Relaxed structures: Pm-3m NiAl(110) on Pnma CaZrO3(001)

4 cells of NiAl(110) on 1 of CaZrO3(001), with [001] along [100]; the film is strained by +0.9% and −1.0% in the plane and −0.1% along its normal. The learned potential PET-MAD placed the film on the substrate, for up to three pairs of terminations. DFT then relaxed up to 6 Å on each side of the interface, with the rest of the substrate held and the rest of the film rigid, and the same atoms of each slab alone.

The interface (24 Al, 14 Ca, 24 Ni, 42 O and 14 Zr atoms), relaxed in r2SCAN+rVV10:
118
Lattice="5.7655 0 0 0 7.9986 0 0 0 44.8" pbc="T T F"
O 2.029 0.068 7.203
O 2.03 3.935 7.205
O 5.543 6.001 7.393
Ca 3.173 6.002 7.711
Ca 3.115 2.001 7.925
O 5.495 2.001 7.991
Zr 0.277 4.067 8.031
Zr 0.278 7.933 8.03
O 4.092 4.366 9.133
O 4.093 7.634 9.134
O 1.03 4.343 9.836
O 1.03 7.654 9.835
O 2.599 2 10.158
Ca 5.446 5.999 10.748
Zr 2.924 0.001 10.764
Zr 2.924 3.998 10.765
Ca 0.325 2 10.922
O 3.122 5.999 11.377
O 4.588 0.486 11.919
O 4.587 3.514 11.92
O 1.732 0.454 12.484
O 1.732 3.545 12.484
O 0.239 5.999 12.983
Ca 3.185 2 13.506
Zr 0 0 13.581
Zr 0 3.999 13.581
Ca 2.581 5.999 13.656
O 5.527 2 14.178
O 4.034 4.454 14.677
O 4.034 7.544 14.677
O 1.151 4.454 15.27
O 1.151 7.544 15.27
O 2.644 2 15.769
Ca 5.464 5.999 16.292
Zr 2.883 0 16.367
Ca 0.302 2 16.442
Zr 2.883 3.999 16.367
O 3.122 5.999 16.964
O 4.615 0.454 17.463
O 4.615 3.545 17.463
O 1.732 0.454 18.056
O 1.732 3.545 18.056
O 0.239 5.999 18.555
Ca 3.185 2 19.078
Zr 0 0 19.153
Zr 0 3.999 19.153
Ca 2.581 5.999 19.227
O 5.527 2 19.75
O 4.034 4.454 20.249
O 4.034 7.544 20.249
O 1.188 4.451 20.827
O 1.188 7.546 20.827
O 2.668 1.999 21.385
Ca 5.46 5.998 21.841
Zr 2.885 4.012 21.948
Zr 2.885 7.985 21.948
Ca 0.319 1.999 21.994
O 3.114 5.998 22.536
O 4.797 0.233 22.824
O 4.797 3.765 22.824
O 1.848 0.402 23.722
O 1.848 3.596 23.723
O 0.341 5.998 24.159
Zr 5.718 0.004 24.576
Zr 5.718 3.993 24.576
O 5.471 1.999 24.811
Ca 2.679 5.997 24.798
Ca 3.066 1.999 24.978
O 3.973 4.245 25.612
O 3.973 7.75 25.612
Al 4.006 4.043 27.414
Al 4.006 7.95 27.413
Al 1.19 0.029 27.648
Al 1.19 3.966 27.648
Ni 5.502 1.997 27.709
Ni 2.599 1.997 27.826
Ni 5.624 5.997 27.776
Ni 2.488 5.997 27.869
Al 4.07 1.997 29.638
Ni 5.467 3.997 29.629
Al 4.064 5.996 29.617
Ni 5.467 7.995 29.629
Ni 2.619 -0.001 29.671
Al 1.138 1.997 29.683
Ni 2.619 3.994 29.671
Al 1.141 5.996 29.754
Ni 2.605 1.997 31.647
Ni 5.487 1.996 31.666
Al 1.157 3.997 31.679
Al 4.051 3.995 31.672
Ni 2.624 5.996 31.66
Ni 5.467 5.996 31.689
Al 1.157 7.994 31.679
Al 4.051 7.997 31.672
Al 1.162 1.996 33.699
Al 4.045 1.996 33.699
Ni 2.604 3.996 33.707
Ni 5.487 3.996 33.707
Al 1.162 5.996 33.699
Al 4.045 5.996 33.699
Ni 2.604 7.995 33.707
Ni 5.487 7.995 33.707
Ni 2.603 1.996 35.67
Ni 5.486 1.996 35.67
Al 1.162 3.996 35.724
Al 4.044 3.996 35.724
Ni 2.603 5.996 35.67
Ni 5.486 5.996 35.67
Al 1.162 7.996 35.724
Al 4.044 7.996 35.724
Ni 2.604 -0.001 37.638
Ni 5.487 -0.001 37.638
Ni 2.604 3.999 37.638
Ni 5.487 3.999 37.638
Al 1.162 2 37.784
Al 4.045 2 37.784
Al 1.162 5.999 37.784
Al 4.045 5.999 37.784

The strained slab of Pm-3m NiAl(110) alone (24 Al and 24 Ni atoms), relaxed in r2SCAN+rVV10:
48
Lattice="5.7655 0 0 0 7.9986 0 0 0 24" pbc="T T F"
Al 1.208 3.996 6.835
Al 4.09 3.996 6.835
Al 1.208 7.995 6.835
Al 4.09 7.995 6.835
Ni 2.649 1.996 7.05
Ni 5.532 1.996 7.05
Ni 2.649 5.995 7.05
Ni 5.532 5.995 7.05
Al 1.208 1.996 8.945
Al 4.09 1.996 8.945
Al 1.208 5.995 8.945
Al 4.09 5.995 8.945
Ni 2.649 3.996 8.969
Ni 5.532 3.996 8.969
Ni 2.649 7.995 8.969
Ni 5.532 7.995 8.969
Ni 2.649 1.996 10.955
Ni 5.532 1.996 10.955
Al 1.208 3.995 10.976
Al 4.091 3.995 10.976
Ni 2.649 5.995 10.955
Ni 5.532 5.995 10.955
Al 1.208 7.995 10.976
Al 4.091 7.995 10.976
Al 1.208 1.996 13
Al 4.09 1.996 13
Ni 2.65 3.995 13.008
Ni 5.532 3.995 13.008
Al 1.208 5.995 13
Al 4.09 5.995 13
Ni 2.65 7.995 13.008
Ni 5.532 7.995 13.008
Ni 2.648 1.996 14.971
Ni 5.531 1.996 14.971
Al 1.207 3.996 15.025
Al 4.09 3.996 15.025
Ni 2.648 5.995 14.971
Ni 5.531 5.995 14.971
Al 1.207 7.995 15.025
Al 4.09 7.995 15.025
Ni 2.649 3.998 16.939
Ni 5.532 3.998 16.939
Ni 2.649 7.997 16.939
Ni 5.532 7.997 16.939
Al 1.208 1.999 17.085
Al 4.09 1.999 17.085
Al 1.208 5.999 17.085
Al 4.09 5.999 17.085
